Relaxed structures: Fm-3m LaBi(100) on P4/mmm Ba2Nb5O9(001)

4 cells of LaBi(100) on 5 of Ba2Nb5O9(001), with [01-1] along [120]; the film is strained by −0.6% and −0.6% in the plane and +0.3% along its normal. The learned potential PET-MAD placed the film on the substrate, for up to three pairs of terminations. DFT then relaxed up to 6 Å on each side of the interface, with the rest of the substrate held and the rest of the film rigid, and the same atoms of each slab alone.

The interface (10 Ba, 16 Bi, 16 La, 25 Nb and 45 O atoms), relaxed in r2SCAN+rVV10:
112
Lattice="4.1681 8.3361 0 -8.3361 4.1681 0 0 0 38.4" pbc="T T F"
O -2.09 2.077 7.69
O -6.258 6.245 7.69
O -2.09 6.245 7.69
O 2.078 6.245 7.69
O -2.09 10.414 7.69
Ba -8.329 4.166 7.822
Ba -4.161 4.166 7.822
Ba 0.007 4.166 7.822
Ba -4.161 8.334 7.822
Ba 0.007 8.334 7.822
Nb -2.084 2.082 9.668
O -0.001 2.082 9.651
O -6.25 4.165 9.651
O -2.082 4.165 9.651
Nb -6.252 6.25 9.668
O -4.169 6.25 9.651
Nb -2.084 6.25 9.668
O -0.001 6.25 9.651
Nb 2.084 6.25 9.668
O -6.25 8.332 9.651
O -2.082 8.332 9.651
O 2.086 8.332 9.651
O -4.169 10.418 9.651
Nb -2.084 10.418 9.668
O -0.001 10.418 9.651
O -2.086 2.081 11.642
O -6.254 6.249 11.642
O -2.086 6.249 11.642
O 2.082 6.249 11.642
O -2.086 10.417 11.642
Ba -8.335 4.167 11.791
Ba -4.167 4.167 11.791
Ba 0.001 4.167 11.791
Ba -4.167 8.335 11.791
Ba 0.001 8.335 11.791
O -4.162 2.082 13.638
O -6.251 4.172 13.637
O -2.084 8.328 13.638
O -4.175 10.419 13.638
O 0 2.086 13.675
O -2.08 4.165 13.675
O 2.08 4.167 13.675
O -0.001 6.247 13.675
O -4.168 6.251 13.712
O 2.084 8.334 13.712
Nb -2.077 2.081 13.794
Nb -2.086 6.242 13.794
Nb -6.251 6.258 13.794
Nb 2.076 6.252 13.794
Nb -2.084 10.418 13.774
O 0 4.166 15.739
Nb -4.151 2.09 15.76
Nb -0.009 2.083 15.818
Nb -6.26 4.183 15.759
O -4.166 4.178 15.753
Nb -2.083 4.177 15.819
Nb 0.008 6.249 15.818
Nb -6.253 8.328 15.817
O -4.17 8.323 15.754
Nb -2.076 8.316 15.761
O 0.012 8.332 15.754
O 4.156 8.336 15.753
Nb -4.186 10.411 15.76
Nb -4.165 6.25 15.87
Nb 2.084 8.334 15.869
Nb -2.083 10.42 17.719
O -6.253 4.122 17.794
O -2.083 8.38 17.796
O -4.123 10.418 17.795
O -0.044 10.419 17.795
Nb -2.193 2.134 17.858
O -0.051 2.208 17.873
O 1.957 4.115 17.873
O -1.957 4.216 17.874
Nb -6.305 6.14 17.858
O 0.051 6.123 17.873
Nb 2.194 6.197 17.858
Nb -2.031 6.36 17.858
O -4.168 6.251 17.994
O 2.086 8.334 17.994
La 0.001 4.164 19.74
Bi -3.079 3.063 20.717
Bi -7.236 5.249 20.715
La -4.167 6.246 20.679
Bi -1.098 7.243 20.718
La 2.086 8.331 20.68
Bi -5.254 9.429 20.716
La -2.082 10.412 21.039
La -3.058 3.126 24.04
Bi 0.002 4.161 24.028
La -7.299 5.268 24.039
Bi -4.166 6.245 24.035
La -1.033 7.221 24.04
Bi 2.086 8.329 24.035
La -5.273 9.364 24.04
Bi -2.082 10.413 24.137
Bi -3.126 3.119 27.344
Bi -7.293 5.203 27.344
Bi -1.042 7.287 27.344
Bi -5.209 9.371 27.344
La 0.004 4.159 27.394
La -4.163 6.243 27.394
La 2.088 8.327 27.394
La -2.079 10.411 27.394
La -3.124 3.124 30.557
La -7.292 5.208 30.557
La -1.04 7.293 30.557
La -5.208 9.377 30.557
Bi 0.001 4.166 30.691
Bi -4.167 6.25 30.691
Bi 2.085 8.334 30.691
Bi -2.083 10.418 30.691

The strained slab of Fm-3m LaBi(100) alone (16 Bi and 16 La atoms), relaxed in r2SCAN+rVV10:
32
Lattice="4.1681 8.3361 0 -8.3361 4.1681 0 0 0 23.04" pbc="T T F"
Bi -3.119 3.123 6.493
Bi -7.287 5.207 6.493
Bi -1.035 7.291 6.493
Bi -5.203 9.375 6.493
La 0.007 4.165 6.652
La -4.161 6.248 6.652
La 2.091 8.333 6.652
La -2.077 10.417 6.652
La -3.118 3.118 9.856
Bi 0.008 4.16 9.897
La -7.286 5.202 9.856
Bi -4.16 6.244 9.897
La -1.034 7.286 9.856
Bi 2.092 8.328 9.897
La -5.203 9.37 9.856
Bi -2.076 10.412 9.897
Bi -3.119 3.108 13.165
La 0.011 4.149 13.215
Bi -7.287 5.192 13.165
La -4.157 6.233 13.215
Bi -1.035 7.276 13.165
La 2.095 8.317 13.215
Bi -5.203 9.36 13.165
La -2.073 10.401 13.215
La -3.117 3.114 16.379
La -7.285 5.198 16.379
La -1.033 7.282 16.379
La -5.201 9.366 16.379
Bi 0.008 4.155 16.512
Bi -4.16 6.239 16.512
Bi 2.092 8.323 16.512
Bi -2.076 10.407 16.512

The interface (10 Ba, 16 Bi, 16 La, 25 Nb and 45 O atoms), relaxed in r2SCAN+rVV10:
112
Lattice="4.1681 8.3361 0 -8.3361 4.1681 0 0 0 38.4" pbc="T T F"
O -4.167 2.089 7.326
O 0.001 2.089 7.326
O -6.254 4.17 7.324
O -2.086 4.17 7.324
O 2.082 4.17 7.324
O -4.167 6.257 7.326
O 0.001 6.257 7.326
O -2.086 8.338 7.324
O 2.082 8.338 7.324
O -4.167 10.425 7.326
Nb -2.077 2.091 7.441
Nb -6.245 6.259 7.441
Nb -2.078 6.259 7.441
Nb 2.091 6.259 7.441
Nb -2.078 10.427 7.441
Nb -4.167 2.083 9.38
Nb 0.001 2.083 9.38
Nb -6.249 4.161 9.381
Nb -2.081 4.161 9.381
Nb -4.167 6.251 9.38
Nb 0.001 6.251 9.38
Nb -6.249 8.329 9.381
Nb -2.081 8.329 9.381
Nb 2.087 8.329 9.381
Nb -4.167 10.419 9.38
O -8.334 4.167 9.487
O -4.166 4.167 9.487
O 0.002 4.167 9.487
O -4.166 8.335 9.487
O 0.002 8.335 9.487
Nb -2.082 2.085 11.439
Nb -6.25 6.253 11.439
Nb -2.082 6.253 11.439
Nb 2.086 6.253 11.439
Nb -2.082 10.421 11.439
O -4.168 2.084 11.551
O 0 2.084 11.551
O -6.252 4.168 11.551
O -2.084 4.168 11.551
O 2.084 4.168 11.551
O -4.168 6.252 11.551
O 0 6.252 11.551
O -2.084 8.336 11.551
O 2.084 8.336 11.551
O -4.168 10.42 11.551
Ba -4.162 4.167 13.471
Ba -0.003 4.171 13.47
O -6.25 6.254 13.534
Ba -4.165 8.342 13.47
Ba 0.001 8.337 13.469
Ba -4.169 12.501 13.471
O -2.077 2.083 13.575
O 2.083 6.248 13.575
O -2.088 6.256 13.576
O -2.08 10.427 13.575
O 0.009 2.087 15.517
O -6.251 4.177 15.518
Nb -6.25 6.255 15.525
O -4.174 6.253 15.518
O -6.25 8.33 15.518
O -4.144 2.086 15.556
Nb -2.082 2.071 15.576
O -2.082 4.17 15.612
Nb -2.083 6.27 15.576
O -0.021 6.254 15.556
Nb 2.07 6.254 15.575
O 2.085 8.315 15.555
O -2.082 8.36 15.556
O -4.166 10.422 15.611
Nb -2.066 10.423 15.575
O -6.251 6.252 17.417
O -1.988 1.991 17.481
Ba -8.251 4.145 17.549
Ba -0.025 4.089 17.549
O 1.993 6.16 17.481
O -2.177 6.346 17.482
Ba 0.003 8.338 17.542
Ba -4.246 8.367 17.549
O -1.991 10.514 17.481
Ba -4.142 4.255 17.551
Bi -6.245 6.24 20.793
Bi -2.078 4.157 20.928
Bi -4.162 10.409 20.928
Bi 0.007 8.325 21.088
La -1.054 1.067 21.336
La -5.24 3.096 21.334
La 1.084 5.217 21.335
La -3.101 7.247 21.333
Bi -1.032 1.032 24.496
Bi -5.205 3.118 24.495
La -2.077 4.157 24.46
Bi 1.05 5.194 24.495
La -6.245 6.24 24.455
Bi -3.123 7.281 24.495
La 0.006 8.324 24.488
La -4.162 10.408 24.46
La -1.034 1.029 27.806
La -5.202 3.113 27.806
Bi -2.08 4.157 27.756
La 1.05 5.197 27.806
Bi -6.248 6.24 27.756
La -3.118 7.281 27.806
Bi 0.004 8.325 27.756
Bi -4.164 10.409 27.756
La -2.078 4.162 30.97
La -6.246 6.246 30.97
La 0.006 8.33 30.97
La -4.162 10.414 30.97
Bi -1.037 1.036 31.103
Bi -5.205 3.12 31.103
Bi 1.047 5.204 31.103
Bi -3.121 7.288 31.103
